Relaxed structures from a DFT study of these cases:
- a Se vacancy with added O near the interface of amorphous HfO2 on monolayer WSe2
- a Se vacancy near the interface of amorphous HfO2 on monolayer WSe2

They can include metastable forms and reference structures, such as a clean host or a free molecule. Learned potentials proposed many of the starting structures, and made any amorphous part.

A periodic cell (H8Hf50O105Se31W16, charge -2), relaxed in r2SCAN+rVV10:
210
Lattice="13.1978 0 0 0 11.4296 0 0 0 20.1295" pbc="T T T"
Se 5.26 0.652 1.377
Se 6.985 9.3 1.383
Se 6.876 3.528 1.505
Se 1.94 0.598 1.622
Se 8.566 0.637 1.57
Se 11.866 0.637 1.635
Se 3.579 3.443 1.578
Se 0.3 3.481 1.612
Se 10.247 3.504 1.558
Se 1.923 6.343 1.63
Se 5.171 6.426 1.601
Se 8.547 6.42 1.558
Se 11.872 6.356 1.596
Se 0.293 9.219 1.596
Se 3.573 9.219 1.643
Se 10.213 9.221 1.638
W 5.27 2.466 3.159
W 8.544 2.595 3.178
W 6.874 5.42 3.18
W 10.218 5.404 3.226
W 5.443 8.447 3.201
W 8.41 8.38 3.239
W 6.825 11.063 3.16
W 3.705 11.178 3.208
W 1.962 2.51 3.275
W 11.841 2.545 3.281
W 3.542 5.33 3.251
W 0.282 5.386 3.284
W 1.886 8.246 3.287
W 11.887 8.245 3.284
W 0.307 11.091 3.309
W 10.194 11.138 3.277
O 5.298 0.648 4.185
Se 6.887 3.489 4.814
Se 5.228 6.449 4.792
Se 8.512 6.388 4.846
Se 2.048 0.602 4.932
Se 8.442 0.682 4.857
Se 3.657 3.396 4.909
Se 0.297 3.48 4.947
Se 10.154 3.515 4.899
Se 1.939 6.329 4.929
Se 11.82 6.339 4.947
Se 10.162 9.21 4.913
Se 3.671 9.25 4.872
Se 11.837 0.646 4.959
Se 0.299 9.204 4.992
Se 6.891 9.358 5.056
H 2.988 5.859 6.996
H 5.902 6.666 6.993
O 5.501 3.446 7.296
H 8.522 7.103 7.27
H 0.425 0.365 7.504
O 3.574 6.113 7.726
O 0.171 10.884 7.732
O 1.011 2.08 7.762
O 11.013 2.541 7.813
O 6.185 6.344 7.869
O 8.463 7.729 8.009
Hf 6.026 1.763 8.144
O 2.867 9.393 8.204
O 4.095 0.97 8.269
O 8.024 1.388 8.493
O 13.152 5.034 8.525
O 1.088 7.68 8.545
Hf 12.75 3.149 8.595
Hf 5.045 4.749 8.711
O 11.99 8.653 8.919
O 6.088 11.162 8.975
Hf 2.46 1.897 9.072
O 3.241 3.796 9.136
O 10.744 6.392 9.057
Hf 3.029 7.531 9.121
Hf 0.71 9.667 9.104
Hf 9.989 2.046 9.346
Hf 10.071 8.256 9.313
Hf 4.127 10.491 9.285
O 5.059 8.539 9.355
Hf 6.884 7.499 9.463
O 8.821 3.766 9.626
Hf 12.799 6.694 9.569
O 5.863 2.928 9.741
O 9.928 11.25 9.704
O 2.159 11.406 9.795
O 8.178 9.21 9.87
Hf 7.865 11.239 9.898
O 11.874 1.345 10.175
O 0.916 2.939 10.216
O 6.529 5.524 10.164
O 4.101 6.036 10.227
O 11.341 3.634 10.332
Hf 9.98 5.192 10.629
O 1.672 6.25 10.606
O 2.298 9.042 10.629
O 8.859 7.034 10.745
O 13.115 10.575 10.922
Hf 7.369 3.32 11.043
Hf 2.429 4.379 10.98
O 8.417 1.453 11.12
O 3.237 2.104 11.116
O 13.167 8.027 11.206
O 10.549 8.999 11.225
Hf 11.234 11.137 11.29
O 11.638 6.059 11.422
O 4.311 10.769 11.359
O 6.445 7.852 11.586
O 7.095 10.507 11.694
Hf 12.706 2.664 11.772
Hf 1.762 10.981 11.837
Hf 5.282 6.078 11.896
Hf 1.767 7.744 12.146
Hf 8.497 8.759 12.076
O 8.925 4.331 12.153
O 6.323 1.927 12.335
Hf 4.418 1.299 12.447
O 0.941 4.232 12.371
O 3.828 4.663 12.381
O 6.415 4.474 12.499
O 3.872 7.805 12.453
O 0.79 1.23 12.638
O 11.261 1.302 12.61
Hf 5.328 9.377 12.6
Hf 11.747 7.661 12.669
O 9.395 10.658 12.889
Hf 7.672 0.523 13.151
O 1.419 9.486 13.165
O 11.827 3.724 13.308
O 2.984 0.165 13.373
O 9.788 8.06 13.522
O 0.474 7.097 13.605
O 5.63 11.292 13.625
O 7.204 8.944 13.717
O 11.976 9.498 13.73
O 8.607 2.248 13.823
O 3.696 2.48 13.999
Hf 7.871 4.222 13.958
Hf 0.078 5.045 14.114
O 8.009 6.226 14.119
O 5.264 6.303 14.067
Hf 10.59 2.406 14.205
O 11.473 6.197 14.164
Hf 4.264 4.368 14.436
Hf 1.874 1.514 14.469
O 2.672 5.625 14.543
O 4.85 9.001 14.614
O 0.683 3.1 14.809
Hf 10.277 9.985 14.785
O 7.698 0.015 15.139
O 10.534 0.579 15.097
O 6.226 3.865 15.058
O 9.634 4.265 15.144
Hf 6.667 7.555 15.112
Hf 0.376 9.329 15.123
Hf 9.783 6.485 15.176
Hf 3.537 7.307 15.239
O 1.18 11.248 15.437
Hf 5.623 10.749 15.58
O 2.209 8.687 15.765
O 10.17 8.317 15.99
O 11.493 2.611 16.084
O 13.18 5.141 16.121
O 11.952 10.158 16.185
O 5.208 7.119 16.417
O 2.266 2.088 16.476
O 4.196 4.003 16.531
O 7.954 6.824 16.471
O 13.133 7.848 16.63
O 6.679 9.369 16.596
O 6.037 1.154 16.678
O 3.986 11.105 16.782
O 8.097 2.888 16.871
Hf 0.232 3.202 16.888
Hf 11.402 0.575 17.048
Hf 8.232 0.801 17.012
O 2.962 6.552 17.03
O 9.562 10.664 16.966
Hf 6.159 3.39 17.065
O 10.231 5.838 17.1
Hf 10.095 3.739 17.25
Hf 1.919 0.128 17.398
O 0.059 1.171 17.587
Hf 12.407 6.153 17.821
Hf 1.717 7.977 17.808
O 9.944 1.67 17.916
Hf 10.631 8.992 17.862
O 6.43 5.125 18.046
Hf 3.175 3.121 18.099
O 11.904 4.115 18.131
Hf 4.708 6.442 18.229
O 1.379 9.917 18.255
O 1.379 3.754 18.378
Hf 8.111 6.414 18.364
Hf 5.024 0.519 18.457
O 7.267 0.045 18.583
O 8.811 8.39 18.612
Hf 6.984 9.421 18.62
O 5.185 2.6 18.655
O 3.068 1.129 18.782
O 0.811 6.593 18.848
O 11.386 7.528 18.83
O 11.477 10.674 18.763
O 8.999 4.578 18.914
O 6.417 7.471 18.905
O 3.592 8.03 18.932
O 3.576 4.967 19.139
O 5.149 10.06 19.073
H 4.068 8.873 19.174
H 12.318 10.598 19.234
H 2.666 5.295 19.29
H 8.538 4.002 19.541

A periodic cell (H8Hf50O105Se31W16, charge +1, net moment 1 μB), relaxed in r2SCAN+rVV10:
210
Lattice="13.1978 0 0 0 11.4296 0 0 0 20.1295" pbc="T T T"
Se 5.276 0.652 1.376
Se 8.608 0.611 1.535
Se 6.918 3.483 1.51
Se 5.247 6.346 1.549
Se 6.967 9.235 1.546
Se 1.966 0.6 1.608
Se 11.891 0.626 1.607
Se 0.334 3.479 1.589
Se 3.615 3.453 1.579
Se 10.277 3.48 1.552
Se 1.976 6.339 1.607
Se 11.903 6.34 1.591
Se 8.596 6.37 1.552
Se 0.332 9.197 1.613
Se 3.591 9.249 1.594
Se 10.264 9.21 1.588
W 6.855 11.177 3.143
W 5.288 2.445 3.158
W 8.588 2.534 3.176
W 3.633 5.362 3.233
W 6.924 5.385 3.178
W 10.237 5.382 3.222
W 5.278 8.288 3.183
W 8.59 8.28 3.227
W 3.744 11.178 3.201
W 1.982 2.506 3.257
W 11.885 2.531 3.264
W 0.327 5.385 3.263
W 1.99 8.243 3.269
W 11.887 8.238 3.269
W 0.325 11.102 3.292
W 10.224 11.107 3.256
O 5.306 0.649 4.187
Se 6.925 3.444 4.813
Se 5.289 6.36 4.822
Se 2.062 0.609 4.915
Se 11.864 0.635 4.943
Se 8.497 0.65 4.862
Se 3.682 3.412 4.883
Se 0.337 3.481 4.928
Se 10.198 3.483 4.891
Se 1.992 6.324 4.912
Se 8.559 6.339 4.855
Se 11.864 6.324 4.931
Se 0.341 9.186 4.944
Se 10.219 9.204 4.926
Se 3.687 9.268 4.884
Se 6.9 9.286 4.851
H 5.75 6.767 7.065
O 5.485 3.453 7.269
H 2.751 5.631 7.334
H 8.514 7.008 7.339
H 0.398 0.376 7.53
O 3.523 6.095 7.687
O 0.162 10.871 7.67
O 0.969 2.106 7.75
O 11.013 2.513 7.819
O 6.109 6.37 7.87
O 8.425 7.719 7.988
O 4.053 0.987 8.246
Hf 5.989 1.774 8.164
O 2.861 9.399 8.163
O 7.994 1.383 8.467
O 13.137 5.069 8.461
O 1.067 7.698 8.534
Hf 12.721 3.195 8.618
Hf 5.009 4.75 8.718
O 11.962 8.662 8.899
O 6.054 11.167 8.947
O 10.712 6.407 9.027
Hf 2.422 1.911 9.068
O 3.192 3.819 9.12
Hf 3.013 7.552 9.121
Hf 0.671 9.677 9.099
Hf 10.037 8.273 9.307
O 5.027 8.547 9.339
Hf 4.096 10.503 9.269
Hf 9.964 2.034 9.359
Hf 6.854 7.501 9.475
O 8.803 3.762 9.604
Hf 12.766 6.712 9.555
O 5.814 2.942 9.738
O 9.902 11.227 9.715
O 8.137 9.208 9.839
O 2.118 11.413 9.768
Hf 7.842 11.236 9.881
O 0.869 2.942 10.226
O 6.511 5.509 10.151
O 4.085 6.048 10.216
O 11.778 1.353 10.285
O 11.335 3.662 10.316
Hf 9.952 5.202 10.601
O 1.649 6.261 10.597
O 2.278 9.054 10.601
O 8.818 7.039 10.723
O 13.087 10.597 10.913
Hf 7.346 3.335 11.029
Hf 2.384 4.384 10.993
O 8.409 1.459 11.096
O 3.198 2.109 11.101
O 13.139 8.045 11.188
O 10.512 8.988 11.213
O 4.282 10.782 11.341
O 11.604 6.082 11.396
Hf 11.193 11.113 11.351
O 6.407 7.853 11.571
O 7.08 10.508 11.676
Hf 12.663 2.665 11.813
Hf 1.737 11.025 11.814
Hf 5.249 6.074 11.889
O 8.896 4.342 12.123
Hf 1.732 7.762 12.127
Hf 8.464 8.751 12.066
O 6.307 1.924 12.293
Hf 4.403 1.31 12.424
O 0.901 4.256 12.382
O 3.787 4.677 12.383
O 3.833 7.814 12.434
O 6.379 4.468 12.498
O 0.785 1.263 12.649
Hf 5.283 9.379 12.58
O 11.282 1.247 12.749
Hf 11.712 7.67 12.656
O 9.384 10.673 12.871
Hf 7.656 0.53 13.119
O 1.385 9.525 13.15
O 2.97 0.181 13.358
O 11.809 3.72 13.352
O 9.755 8.057 13.502
O 0.455 7.13 13.612
O 5.617 11.306 13.602
O 7.151 8.942 13.694
O 11.918 9.552 13.653
O 8.572 2.257 13.799
Hf 7.864 4.232 13.934
O 3.7 2.49 13.988
Hf 0.064 5.066 14.141
O 7.998 6.234 14.083
O 5.23 6.31 14.051
O 11.462 6.208 14.155
Hf 10.551 2.409 14.252
Hf 4.269 4.375 14.435
Hf 1.887 1.541 14.463
O 2.663 5.616 14.58
O 4.793 9.008 14.604
O 0.713 3.146 14.846
Hf 10.238 10.043 14.779
Hf 0.347 9.416 15.039
O 6.237 3.884 15.059
O 9.623 4.269 15.144
Hf 6.643 7.535 15.067
O 7.719 11.342 15.102
Hf 9.768 6.5 15.153
O 10.226 0.66 15.306
Hf 3.491 7.307 15.254
O 1.224 11.249 15.437
Hf 5.638 10.734 15.533
O 2.055 8.608 15.789
O 10.167 8.356 15.936
O 11.94 10.31 16.028
O 11.52 2.6 16.105
O 13.161 5.197 16.169
O 7.95 6.838 16.426
O 5.191 7.113 16.395
O 2.301 2.079 16.482
O 4.224 4.002 16.534
O 6.078 1.139 16.615
O 6.688 9.334 16.555
O 4.019 11.068 16.788
Hf 8.323 0.778 16.92
O 8.14 2.864 16.865
Hf 0.251 3.225 16.904
O 12.883 8.016 16.854
Hf 6.2 3.385 17.05
Hf 11.411 0.578 17.142
O 10.208 5.849 17.107
O 2.949 6.59 17.074
O 9.622 10.601 17.173
Hf 10.106 3.728 17.259
Hf 1.953 0.143 17.404
O 0.098 1.187 17.603
Hf 1.684 8.009 17.842
Hf 10.829 8.904 17.79
Hf 12.379 6.128 17.921
O 9.976 1.69 17.995
O 6.458 5.126 18.037
Hf 3.22 3.11 18.084
O 11.907 4.102 18.178
Hf 4.744 6.465 18.21
Hf 8.178 6.421 18.302
O 1.401 9.954 18.335
Hf 5.093 0.489 18.39
O 1.426 3.759 18.389
O 7.314 0.043 18.515
Hf 7.1 9.415 18.499
O 5.236 2.569 18.644
O 8.88 8.357 18.598
O 11.756 10.545 18.712
O 3.125 1.116 18.788
O 9.009 4.564 18.932
O 0.814 6.615 18.904
O 6.466 7.487 18.896
O 3.613 8.064 18.948
H 12.705 10.418 18.905
O 11.291 7.421 18.964
O 3.627 4.972 19.146
H 4.132 8.899 19.131
O 5.274 10.065 19.127
H 2.701 5.286 19.211
H 8.444 3.963 19.433

A periodic cell (H8Hf50O105Se31W16, charge -4), relaxed in r2SCAN+rVV10:
210
Lattice="13.1978 0 0 0 11.4296 0 0 0 20.1295" pbc="T T T"
Se 5.249 0.701 1.241
Se 8.583 6.359 1.323
Se 6.885 3.522 1.545
Se 8.595 0.617 1.574
Se 11.933 0.645 1.562
Se 0.319 3.495 1.623
Se 3.582 3.459 1.616
Se 10.261 3.505 1.588
Se 5.231 6.34 1.564
Se 11.882 6.344 1.616
Se 1.966 6.367 1.612
Se 0.309 9.196 1.633
Se 3.556 9.28 1.632
Se 7.002 9.281 1.576
Se 1.965 0.581 1.673
Se 10.215 9.252 1.655
W 6.689 11.323 3.137
W 5.235 2.333 3.168
W 8.565 2.537 3.182
W 7.053 5.508 3.17
W 10.102 5.476 3.216
W 8.578 8.03 3.203
W 5.265 8.295 3.18
W 3.878 11.254 3.204
W 1.954 2.523 3.288
W 11.884 2.488 3.279
W 0.344 5.401 3.288
W 3.583 5.38 3.253
W 1.944 8.249 3.299
W 11.868 8.248 3.285
W 0.257 11.09 3.322
W 10.31 11.232 3.271
O 5.311 0.709 4.506
Se 8.454 0.656 4.848
Se 6.889 3.475 4.775
Se 5.308 6.374 4.811
Se 6.941 9.31 4.772
Se 2.082 0.583 4.903
Se 3.663 3.418 4.888
Se 0.302 3.494 4.949
Se 10.176 3.519 4.858
Se 11.818 6.323 4.923
Se 10.147 9.233 4.868
Se 3.696 9.301 4.884
Se 11.883 0.667 5.04
Se 1.986 6.348 4.962
Se 8.554 6.32 5.041
Se 0.301 9.178 4.974
H 3.086 5.954 6.923
H 5.959 6.636 6.996
O 5.468 3.469 7.287
H 8.52 7.163 7.254
H 0.446 0.34 7.439
O 3.582 6.116 7.747
O 0.192 10.881 7.736
O 1.026 2.081 7.765
O 11.003 2.566 7.805
O 6.204 6.338 7.894
Hf 6.039 1.75 8.028
O 8.456 7.76 8.026
O 2.872 9.395 8.221
O 4.109 0.978 8.275
O 8.032 1.389 8.475
Hf 12.753 3.137 8.577
O 13.149 5.028 8.561
O 1.091 7.678 8.559
Hf 5.053 4.738 8.717
O 11.991 8.663 8.932
O 6.098 11.16 8.939
Hf 2.472 1.898 9.069
O 10.742 6.402 9.066
Hf 3.039 7.53 9.124
Hf 0.721 9.666 9.102
O 3.246 3.8 9.157
Hf 9.975 2.056 9.324
Hf 10.069 8.267 9.317
Hf 4.144 10.499 9.282
O 5.072 8.55 9.363
Hf 6.891 7.499 9.474
O 8.817 3.772 9.622
Hf 12.796 6.699 9.578
O 5.896 2.907 9.687
O 9.916 11.254 9.689
O 2.17 11.409 9.803
O 8.179 9.222 9.895
Hf 7.851 11.254 9.893
O 11.886 1.343 10.127
O 0.918 2.934 10.211
O 6.537 5.512 10.189
O 4.115 6.06 10.234
O 11.331 3.628 10.334
Hf 9.975 5.191 10.629
O 1.678 6.248 10.618
O 2.291 9.044 10.644
O 8.859 7.041 10.751
O 13.111 10.573 10.915
Hf 7.344 3.325 11.026
Hf 2.422 4.375 10.984
O 8.4 1.46 11.107
O 3.241 2.108 11.122
O 13.162 8.021 11.217
O 10.55 9.011 11.236
Hf 11.232 11.148 11.255
O 11.632 6.053 11.429
O 4.324 10.766 11.358
O 6.447 7.854 11.602
Hf 12.703 2.661 11.75
O 7.083 10.514 11.702
Hf 1.754 10.967 11.84
Hf 5.286 6.08 11.907
O 8.912 4.339 12.148
Hf 8.497 8.775 12.087
Hf 1.769 7.74 12.156
O 6.314 1.927 12.338
Hf 4.414 1.287 12.448
O 0.933 4.215 12.369
O 3.826 4.666 12.376
O 6.403 4.465 12.51
O 3.872 7.808 12.476
O 0.775 1.219 12.632
O 11.239 1.313 12.554
Hf 5.332 9.378 12.623
Hf 11.746 7.654 12.683
O 9.381 10.655 12.906
Hf 7.659 0.521 13.162
O 1.408 9.475 13.172
O 11.813 3.717 13.288
O 2.973 0.156 13.369
O 9.784 8.064 13.536
O 0.472 7.054 13.586
O 5.614 11.287 13.644
O 7.211 8.947 13.734
O 8.622 2.236 13.815
O 11.993 9.457 13.778
O 3.691 2.473 13.995
Hf 7.88 4.215 13.957
Hf 0.056 5.03 14.106
O 8.004 6.216 14.149
O 5.274 6.299 14.079
Hf 10.601 2.388 14.19
O 11.459 6.19 14.168
Hf 4.28 4.356 14.429
Hf 1.866 1.508 14.47
O 2.688 5.608 14.542
O 4.864 8.994 14.634
O 0.659 3.081 14.797
Hf 10.278 9.964 14.802
O 10.672 0.544 15.023
O 7.671 0.049 15.143
O 6.234 3.841 15.052
O 9.634 4.256 15.141
Hf 6.678 7.563 15.149
Hf 9.774 6.483 15.206
Hf 3.553 7.288 15.241
Hf 0.381 9.321 15.163
O 1.174 11.249 15.441
Hf 5.606 10.75 15.618
O 2.23 8.669 15.744
O 10.197 8.301 16.02
O 11.481 2.604 16.075
O 13.167 5.127 16.106
O 11.968 10.124 16.256
O 5.216 7.112 16.433
O 2.263 2.093 16.461
O 4.205 4 16.518
O 7.968 6.856 16.503
O 13.175 7.799 16.598
O 6.036 1.141 16.723
O 6.663 9.387 16.653
O 8.091 2.86 16.844
O 9.552 10.665 16.838
O 3.965 11.11 16.781
Hf 0.224 3.196 16.885
Hf 11.413 0.571 17.018
Hf 8.213 0.778 17.041
O 2.971 6.526 17.027
Hf 6.164 3.385 17.068
O 10.225 5.815 17.108
Hf 10.083 3.721 17.245
Hf 1.921 0.129 17.406
O 0.055 1.177 17.578
Hf 12.402 6.146 17.809
Hf 1.725 7.944 17.803
O 9.936 1.648 17.888
Hf 10.585 9.02 17.908
O 6.44 5.123 18.034
Hf 3.17 3.127 18.09
O 11.9 4.101 18.116
Hf 4.71 6.425 18.245
O 1.413 9.888 18.201
O 1.375 3.768 18.355
Hf 8.111 6.398 18.42
Hf 5.021 0.535 18.513
O 7.28 0.016 18.623
O 5.17 2.623 18.645
O 8.784 8.419 18.63
Hf 6.935 9.407 18.71
O 3.057 1.147 18.778
O 0.797 6.578 18.842
O 11.385 7.538 18.788
O 11.347 10.737 18.755
O 8.98 4.524 18.885
O 6.403 7.452 18.923
O 3.584 8.005 18.93
O 3.585 4.948 19.141
O 5.105 10.055 19.076
H 4.034 8.849 19.203
H 2.694 5.278 19.372
H 8.594 3.979 19.59
H 11.706 10.975 19.625

A periodic cell (H8Hf50O105Se31W16, charge -3, net moment 1 μB), relaxed in r2SCAN+rVV10:
210
Lattice="13.1978 0 0 0 11.4296 0 0 0 20.1295" pbc="T T T"
Se 5.251 0.697 1.216
Se 6.888 3.52 1.536
Se 8.594 6.386 1.477
Se 8.609 0.625 1.567
Se 11.909 0.66 1.615
Se 0.335 3.504 1.62
Se 3.618 3.482 1.632
Se 10.268 3.497 1.572
Se 1.966 6.376 1.62
Se 5.226 6.386 1.564
Se 11.901 6.355 1.614
Se 0.318 9.222 1.636
Se 10.264 9.24 1.617
Se 3.554 9.323 1.648
Se 6.98 9.319 1.58
Se 1.959 0.615 1.658
W 6.701 11.358 3.145
W 5.273 2.291 3.164
W 8.58 2.553 3.183
W 10.195 5.419 3.225
W 6.959 5.48 3.177
W 8.609 8.216 3.22
W 5.265 8.327 3.186
W 3.869 11.316 3.209
W 1.965 2.538 3.291
W 11.877 2.548 3.287
W 0.338 5.408 3.292
W 3.612 5.434 3.258
W 1.941 8.263 3.301
W 11.878 8.255 3.29
W 0.286 11.102 3.325
W 10.271 11.144 3.276
O 5.325 0.703 4.543
Se 6.89 3.469 4.787
Se 5.3 6.424 4.83
Se 6.915 9.361 4.796
Se 2.084 0.615 4.922
Se 8.473 0.665 4.861
Se 3.695 3.441 4.878
Se 10.171 3.511 4.89
Se 11.841 6.336 4.937
Se 8.559 6.354 4.915
Se 10.2 9.222 4.926
Se 3.687 9.344 4.876
Se 11.863 0.673 4.993
Se 0.324 3.505 4.96
Se 1.984 6.357 4.96
Se 0.315 9.2 4.98
H 3.036 5.892 6.963
H 5.93 6.65 7.013
O 5.477 3.464 7.287
H 8.518 7.13 7.265
H 0.434 0.347 7.47
O 3.583 6.111 7.737
O 0.178 10.876 7.731
O 1.011 2.075 7.768
O 11.002 2.552 7.808
O 6.2 6.329 7.893
Hf 6.027 1.745 8.044
O 8.451 7.75 8.012
O 2.865 9.391 8.214
O 4.096 0.974 8.275
O 8.023 1.381 8.473
O 13.142 5.026 8.546
Hf 12.744 3.137 8.59
O 1.085 7.674 8.554
Hf 5.046 4.731 8.72
O 11.985 8.655 8.924
O 6.089 11.154 8.94
Hf 2.462 1.894 9.071
O 10.734 6.396 9.059
Hf 3.032 7.526 9.121
Hf 0.712 9.662 9.102
O 3.236 3.798 9.151
Hf 9.969 2.046 9.329
Hf 10.063 8.261 9.314
Hf 4.135 10.494 9.28
O 5.065 8.542 9.357
Hf 6.884 7.493 9.476
O 8.811 3.765 9.619
Hf 12.79 6.693 9.573
O 5.881 2.899 9.695
O 9.912 11.245 9.694
O 2.159 11.404 9.801
O 8.17 9.214 9.883
Hf 7.847 11.246 9.89
O 11.869 1.34 10.149
O 0.909 2.931 10.217
O 6.531 5.503 10.187
O 4.111 6.056 10.231
O 11.328 3.628 10.335
Hf 9.968 5.186 10.625
O 1.673 6.244 10.612
O 2.289 9.039 10.639
O 8.849 7.035 10.744
O 13.104 10.569 10.917
Hf 7.34 3.321 11.025
Hf 2.415 4.371 10.985
O 8.401 1.456 11.106
O 3.234 2.106 11.121
O 13.159 8.018 11.212
O 10.543 9 11.23
Hf 11.223 11.141 11.27
O 11.624 6.053 11.424
O 4.321 10.765 11.356
O 6.439 7.849 11.598
O 7.083 10.508 11.699
Hf 12.694 2.658 11.761
Hf 1.748 10.969 11.837
Hf 5.278 6.075 11.904
O 8.906 4.333 12.146
Hf 8.493 8.767 12.081
Hf 1.764 7.736 12.151
O 6.314 1.922 12.335
Hf 4.411 1.287 12.445
O 0.927 4.219 12.372
O 3.816 4.667 12.379
O 6.395 4.46 12.509
O 3.867 7.806 12.473
O 0.775 1.22 12.633
O 11.243 1.304 12.583
Hf 5.326 9.376 12.614
Hf 11.74 7.652 12.675
O 9.385 10.653 12.895
Hf 7.662 0.518 13.158
O 1.406 9.475 13.168
O 11.81 3.717 13.299
O 2.973 0.154 13.366
O 9.779 8.056 13.529
O 0.467 7.07 13.596
O 5.619 11.288 13.642
O 7.206 8.944 13.727
O 8.612 2.237 13.819
O 11.978 9.472 13.752
O 3.687 2.472 13.994
Hf 7.87 4.211 13.952
Hf 0.059 5.033 14.111
O 8 6.214 14.137
O 5.266 6.297 14.078
Hf 10.591 2.393 14.201
O 11.459 6.189 14.167
Hf 4.268 4.356 14.431
Hf 1.863 1.506 14.466
O 2.678 5.613 14.545
O 4.859 8.993 14.628
O 0.662 3.084 14.802
Hf 10.275 9.968 14.795
O 7.689 0.026 15.144
O 10.603 0.555 15.06
O 6.227 3.841 15.053
O 9.627 4.255 15.147
Hf 6.668 7.554 15.127
Hf 0.374 9.317 15.14
Hf 9.773 6.475 15.192
Hf 3.542 7.295 15.241
O 1.171 11.243 15.435
Hf 5.613 10.746 15.606
O 2.218 8.677 15.757
O 10.178 8.302 16.006
O 11.48 2.603 16.084
O 13.165 5.126 16.114
O 11.958 10.131 16.217
O 5.21 7.121 16.429
O 2.257 2.086 16.465
O 4.196 4 16.52
O 7.955 6.841 16.489
O 13.156 7.814 16.613
O 6.674 9.375 16.635
O 6.04 1.137 16.708
O 3.969 11.098 16.776
O 8.091 2.867 16.867
Hf 0.223 3.19 16.886
O 9.561 10.66 16.911
Hf 11.405 0.566 17.033
Hf 8.219 0.782 17.036
O 2.965 6.538 17.03
Hf 6.158 3.382 17.064
O 10.214 5.822 17.112
Hf 10.083 3.723 17.256
Hf 1.925 0.119 17.394
O 0.054 1.164 17.582
Hf 12.405 6.143 17.816
Hf 1.718 7.957 17.809
O 9.938 1.651 17.905
Hf 10.601 8.997 17.883
O 6.434 5.122 18.032
Hf 3.168 3.12 18.09
O 11.896 4.104 18.127
Hf 4.706 6.428 18.235
O 1.392 9.899 18.233
O 1.373 3.764 18.359
Hf 8.112 6.401 18.386
Hf 5.021 0.524 18.498
O 7.277 0.016 18.614
O 5.169 2.613 18.64
O 8.795 8.398 18.637
Hf 6.949 9.404 18.666
O 3.057 1.135 18.772
O 0.801 6.582 18.847
O 11.388 7.531 18.809
O 11.407 10.697 18.769
O 8.982 4.549 18.913
O 6.412 7.449 18.93
O 3.581 8 18.951
O 3.585 4.951 19.139
O 5.121 10.04 19.063
H 4.044 8.845 19.203
H 2.687 5.278 19.346
H 12.164 10.689 19.37
H 8.539 3.993 19.573
